Crystal record: LuHgAlC2 (P-4m2)

This crystal was built from ScCdInC2 (P-4m2; itself a randomly generated crystal) by replacing In by Al, then replacing Sc by Lu, then replacing Cd by Hg.

How was it computed?
The geometry is from PBE (VASP, 520 eV cutoff) under symmetry constraints. Single-point runs followed with the hybrid HSE06@PBE (GPAW). Values from the machine-learned potential PET-OMAD-S follow a separate relaxation.

Computing times, on virtual CPUs of a shared server
Method | k-points | One run
PBE (VASP) | 10×10×7 | not given
HSE06@PBE (GPAW) | 6×6×4 | 9.2 min on 2 CPUs
PET-OMAD-S | n/a | under 1 s on 1 CPU
One run is the wall time to compute the 5-atom cell from scratch, at fixed geometry with those k-points, plus any analysis of its bands, orbitals and charges, which differs between methods.

A machine-learned potential finds that this structure, once disturbed, distorts and gains at least 224 meV per atom. Spin-orbit coupling is left out of the properties listed below, though the crystal holds Hg. The formation energy's elemental references include diamond-cubic C.

Where are the atoms?
The crystal is tetragonal (P-4m2). Its primitive cell in extended XYZ format, in Å:
5
Lattice="3.7935 0 0 0 3.7935 0 0 0 5.7611" pbc="T T T"
C 0 1.897 1.496
C 1.897 0 4.265
Lu 0 0 0
Hg 0 0 2.881
Al 1.897 1.897 2.881

What does the calculation predict?
Band gap (eV): PBE gives 0.12, HSE06@PBE gives 0.74
Formation energy (eV/atom): PBE gives 0.594, PET-OMAD-S gives 0.624
Volume per atom (Å³): PBE gives 16.58, PET-OMAD-S gives 15.99

What is known of its stability?
At 0 K, PET-OMAD-S finds it unstable, with imaginary vibration at the zone centre (down to 137i cm⁻¹). In PBE it is unstable against its elements.